Relaxed surfaces of Li4W2Mn3H18 (Imm2)

Miller indices refer to the conventional cell with roughly a = 4.3 Å, b = 13.0 Å, c = 6.1 Å. A slab's termination, or an adsorbate's site, needn't be the most stable one. Unless it was free, the lattice is the bulk crystal's, which may come from another functional.

A (101) slab (54 H, 12 Li, 9 Mn and 6 W atoms), relaxed in r2SCAN with the first 27 atoms held:
81
Lattice="7.482 0 0 -3.6516 6.5304 0 0 0 23.9491" pbc="T T F"
H 4.773 2.17 10.914
H -0.436 5.225 10.914
H 3.288 0.956 10.975
H 6.716 1.1 10.984
H -0.77 3.336 10.975
Li 4.797 4.354 11.038
Li 1.459 6.312 11.038
H -2.317 6.399 10.984
Li 1.119 1.908 11.167
H 3.004 2.91 11.151
H 1.074 4.043 11.151
H 2.996 5.108 11.218
Mn 6.014 2.225 11.883
Mn -0.993 6.335 11.883
Mn 2.319 3.954 12.145
H 1.962 0.938 12.775
H 5.515 1.019 12.779
W 3.717 2.048 12.794
H -0.139 2.171 12.775
W -0.027 4.244 12.794
H -1.802 5.311 12.779
H 5.454 3.331 12.857
Li 3.685 6.282 12.898
H 0.245 6.386 12.857
H 1.669 2.845 13.035
H 3.657 4.023 13.013
H 1.726 5.155 13.013
H 3.512 0.11 7.54
H 1.659 0.705 7.535
H 5.413 1.179 7.467
H -0.194 1.792 7.535
H -1.618 3.119 7.54
H 4.023 4.241 7.459
H -1.613 5.3 7.467
H 1.738 5.582 7.459
Li 3.561 2.296 7.574
H 1.7 2.899 7.554
Li 0.267 4.229 7.574
Li 3.624 6.178 7.576
Mn 4.801 0.132 8.509
Mn -2.228 4.254 8.509
Mn 1.048 1.787 8.555
W 6.174 2.066 9.159
Li 2.48 4.228 9.184
W -1.21 6.398 9.159
H 4.293 1.372 9.315
H 2.416 1.914 9.349
H 0.492 3.043 9.349
H 4.345 3.217 9.262
H -0.898 4.417 9.315
H 4.377 5.306 9.277
H 0.687 5.363 9.262
H 2.495 6.41 9.277
H 0.38 0.648 9.387
H 4.5 0.808 14.477
H 4.478 3.304 14.549
H -1.491 4.322 14.477
H 0.699 5.521 14.549
H 2.539 2.07 14.621
H 0.568 3.226 14.621
Li 2.186 0.116 14.687
Li -0.965 1.965 14.687
Li 2.395 4.083 14.664
H 4.435 5.417 14.777
H 2.564 6.515 14.777
Mn 3.921 2.015 15.405
Mn -0.155 4.406 15.405
H 0.581 0.991 15.589
W 4.986 4.225 16.033
Mn 3.62 6.172 15.987
W 1.255 6.414 16.033
H 3.253 0.954 16.417
H 5.211 1.897 16.364
H 3.335 3.1 16.434
H -0.754 3.305 16.417
H 1.078 4.424 16.434
H -0.887 5.474 16.364
Li 1.338 2.281 16.503
H 2.868 4.89 16.463
H 6.333 0.353 17.189
H -2.783 5.699 17.189

A (101) slab (54 H, 12 Li, 9 Mn and 6 W atoms), relaxed in r2SCAN with the first 39 atoms held:
81
Lattice="7.482 0 0 -3.6516 6.5304 0 0 0 25.3712" pbc="T T F"
H 4.773 2.17 10.914
H -0.436 5.225 10.914
H 3.288 0.956 10.975
H 6.716 1.1 10.984
H -0.77 3.336 10.975
Li 4.797 4.354 11.038
Li 1.459 6.312 11.038
H -2.317 6.399 10.984
Li 1.119 1.908 11.167
H 3.004 2.91 11.151
H 1.074 4.043 11.151
H 2.996 5.108 11.218
Mn 6.014 2.225 11.883
Mn -0.993 6.335 11.883
Mn 2.319 3.954 12.145
H 1.962 0.938 12.775
H 5.515 1.019 12.779
W 3.717 2.048 12.794
H -0.139 2.171 12.775
W -0.027 4.244 12.794
H -1.802 5.311 12.779
H 5.454 3.331 12.857
Li 3.685 6.282 12.898
H 0.245 6.386 12.857
H 1.669 2.845 13.035
H 3.657 4.023 13.013
H 1.726 5.155 13.013
H 4.458 0.812 14.457
H 2.576 1.985 14.528
H 4.529 3.073 14.519
H 0.475 3.218 14.528
H -1.467 4.287 14.457
H 0.472 5.453 14.519
Li 6.353 1.899 14.581
Li -1.443 6.472 14.581
Li 2.361 4.025 14.71
H 4.246 5.027 14.695
H 2.315 6.16 14.695
H 0.408 0.695 14.762
H 1.259 1.27 6.999
H 3.986 4.215 7.341
H 1.708 5.732 7.302
Li 3.622 6.24 7.422
H 3.423 0.245 7.547
H 5.349 1.463 7.541
Li 3.468 2.291 7.501
H -1.728 5.528 7.492
Li 0.374 4.352 7.577
H -0.332 2.349 7.655
H 1.752 3.067 7.749
Mn 4.781 0.199 8.45
Mn -2.251 4.273 8.393
Mn 1.043 1.803 8.457
H 0.556 0.457 9.122
H 4.446 3.112 9.119
W 6.136 2.081 9.197
H -0.919 4.323 9.23
Li 2.497 4.252 9.243
H 0.688 5.418 9.219
W -1.208 6.392 9.153
H 2.518 6.53 9.189
H 2.378 1.812 9.3
H 4.369 5.1 9.365
H 4.348 1.303 9.482
H 0.515 2.912 9.469
Mn 3.877 1.953 15.419
Mn -0.223 4.313 15.424
Mn 3.611 6.05 15.756
W 1.203 6.338 16.019
W 4.922 4.122 16.212
H 3.105 0.853 16.299
Li 1.107 1.902 16.3
H 1.125 4.336 16.33
H -0.801 3.131 16.359
H 3.232 3.058 16.387
H 5.055 1.779 16.502
H -0.869 5.285 16.535
H -2.593 6.092 16.727
H 6.477 0.534 16.801
H 3.157 4.889 16.756
H 4.926 3.985 17.917

A (110) slab (54 H, 12 Li, 9 Mn and 6 W atoms), relaxed in r2SCAN with the first 31 atoms held:
81
Lattice="6.2238 0 0 -3.1119 6.8041 0 0 0 27.0725" pbc="T T F"
H 1.432 1.807 11.525
H 4.543 2.266 11.459
Li 0.169 5.439 11.492
Li 3.21 5.439 11.492
H 1.422 3.938 12.139
H -1.335 4.053 12.107
H -0.111 0.733 12.193
H 2.945 0.865 12.237
Mn 4.54 0.903 12.25
W -0.084 2.698 12.849
H -1.335 6.176 12.816
Li 3.055 2.92 12.923
H 1.422 6.249 12.911
H 1.432 1.19 13.372
Mn -1.224 4.756 13.536
H 0.34 4.756 13.536
H 3.372 4.756 13.536
H 4.543 1.517 13.701
Li 3.055 6.591 14.149
W 3.028 0.01 14.224
H 1.422 3.263 14.161
H -1.335 3.335 14.256
H -0.167 1.842 14.836
Mn 1.428 1.804 14.823
H 3.001 1.975 14.88
H 1.422 5.573 14.933
H -1.335 5.458 14.965
H 4.543 0.901 15.547
H 1.432 0.441 15.614
Li 0.169 4.073 15.581
Li 3.21 4.073 15.581
H 4.016 1.677 6.95
Li 3.32 0.042 7.449
H 0.988 4.307 7.649
H -0.209 2.472 7.816
H 4.423 3.603 7.756
H -1.245 5.43 7.965
H 4.978 0.68 8.3
Mn 4.455 2.139 8.392
H 2.905 2.279 8.385
H 1.774 0.714 8.715
Li 2.937 4.348 8.688
W -0.163 3.97 8.93
H 0.383 5.939 9.249
H 1.159 2.586 9.294
H 3.417 6.026 9.427
Mn -1.19 6.098 9.442
H -1.04 2.569 9.794
Li -0.001 0.985 9.883
W 3.073 1.348 10.105
H 1.34 4.603 10.058
H -1.34 4.692 10.224
H 2.864 3.255 10.731
H 4.502 0.191 10.778
Mn 1.264 3.176 10.782
H -1.381 6.765 10.861
H 1.421 2.594 16.225
H -0.179 6.253 16.16
H 4.78 2.674 16.315
H 2.984 6.176 16.33
Mn 1.405 6.34 16.32
Li 3.079 1.583 16.907
W -0.03 1.325 16.963
H -1.416 4.705 16.992
H 1.402 4.887 17.007
H 1.671 0.019 17.301
Mn -1.18 3.293 17.748
H 0.382 3.478 17.721
H 4.26 0.041 17.815
H 3.411 3.323 17.91
Li 2.934 5.198 18.279
W -0.175 5.459 18.256
H 1.591 1.952 18.363
H 5.061 1.881 18.51
H -0.112 0.299 18.589
Mn 1.467 0.408 18.759
H -0.954 4.024 19.237
H 2.987 0.329 19.398
Li 3.358 2.254 19.407
H 1.078 5.146 19.431
H -1.72 5.772 19.486

A (112) slab (90 H, 20 Li, 15 Mn and 10 W atoms), relaxed in r2SCAN with the first 55 atoms held:
135
Lattice="7.482 0 0 -2.4098 9.3455 0 0 0 28.1531" pbc="T T F"
W 6.214 4.637 11.633
H -2.317 9.247 11.617
Li 1.459 9.188 11.699
H 2.415 4.516 11.919
H 4.212 3.816 12.037
H -0.436 8.135 11.996
H 2.996 8.142 12.323
H 6.102 2.712 12.401
H 0.427 3.435 12.386
Li 4.797 7.376 12.441
Mn 1.417 0.185 12.472
W 2.475 2.605 12.465
H 1.074 7.131 12.664
H 4.273 1.647 12.841
H -0.77 6.41 12.77
H 0.72 1.571 12.868
H 3.004 6.083 13.094
H 4.773 5.308 13.155
Li 6.094 0.52 13.432
H 2.655 0.6 13.354
Li 1.119 5.161 13.488
H -0.766 4.345 13.626
Mn 2.319 7.426 13.618
H 3.288 4.208 13.672
H -1.802 8.922 13.69
Mn -1.468 5.727 14.031
H 1.726 8.867 13.966
H 1.334 3.205 14.093
W -0.027 7.94 14.109
Li 5.111 3.145 14.175
H 3.657 7.819 14.395
H 3.216 2.092 14.473
H 5.454 7.119 14.513
H 6.648 2.1 14.799
Li 0.967 1.334 14.918
Mn 2.659 3.487 14.949
W 3.717 5.908 14.941
H -0.139 6.014 14.877
H 1.669 6.738 14.862
H 4.725 1.088 15.141
H 2.881 0.367 15.246
H 1.962 4.874 15.345
H 5.515 4.95 15.317
H 6.656 0.04 15.57
H -1.467 8.61 15.631
H 3.897 3.903 15.831
Li -0.146 3.823 15.908
Li 2.361 8.464 15.965
Mn 5.971 1.383 16.094
H 4.529 7.511 16.149
H 0.475 7.648 16.102
H 1.849 2.879 16.166
H 5.378 2.824 16.442
Mn -0.226 9.03 16.507
H 2.576 6.508 16.569
H 0.772 1.569 7.425
H -2.145 8.928 7.436
Li 2.218 0.411 7.456
H 6.024 0.773 7.549
H 1.887 9.155 7.837
H 4.36 2.108 7.987
H -0.138 8.066 8.326
Li 3.729 7.634 8.444
Mn -0.071 0.672 8.514
H 1.72 7.083 8.681
Li 0.961 2.972 8.762
H -1.663 6.955 8.794
H 6.747 2.073 8.991
W 5.093 1.01 9.102
H 3.989 5.914 9.211
Mn 1.144 8.499 9.187
Li 0.238 5.999 9.336
H 3.215 0.717 9.407
H 1.194 1.028 9.371
H 1.699 4.631 9.669
H 5.816 4.85 9.693
H 4.301 9.184 9.66
H 4.913 2.675 9.841
Li 3.629 4.216 10.001
W -1.175 8.517 9.985
H 2.512 8.616 10.016
Mn 5.252 6.298 10.148
H -0.244 3.663 10.281
H 0.634 7.679 10.435
H 4.371 7.537 10.514
H 1.701 2.669 10.62
H 3.391 1.976 10.94
Li 2.52 6.594 10.868
H 5.508 1.069 11.022
Li -0.135 1.79 11.028
H -0.949 6.706 10.951
H 2.028 0.679 11.092
Mn 1.089 4.052 11.101
H 4.412 5.612 11.292
H 0.495 5.519 11.361
Mn 4.78 2.455 11.546
W 3.621 1.844 16.65
Li -1.146 6.539 16.671
H -0.206 1.883 16.804
H 1.498 0.997 17.005
H 4.654 5.295 17.062
H 5.195 0.887 17.384
Li 2.27 4.642 17.414
Mn 3.907 6.766 17.368
H 3.455 0.003 17.469
W 4.916 9.17 17.469
H 0.19 5.701 17.632
H 4.336 3.583 17.75
H -0.763 8.221 17.754
H 3.23 8.153 17.804
H 6.203 4.157 17.985
H 2.189 2.393 18.14
H 0.723 3.882 18.131
Li 1.31 7.102 18.195
H 0.459 1.782 18.422
H 5.172 6.929 18.359
Li 5.894 2.307 18.612
H 3.219 6.199 18.726
W 4.864 5.011 18.819
H 6.158 0.335 18.979
Mn 3.486 2.888 18.967
Mn -0.214 4.925 18.972
Li 2.521 0.429 19.212
H 4.195 1.535 19.333
H 2.78 4.275 19.342
H -1.676 8.731 19.285
Mn 0.066 0.783 19.641
W 1.105 2.931 19.615
H 0.717 6.058 19.568
H 4.74 3.415 19.882
H -1.356 5.745 19.929
H 6.915 2.168 20.288
H 2.78 2.545 20.414
H 0.298 4.342 20.483
H 1.295 1.232 20.645
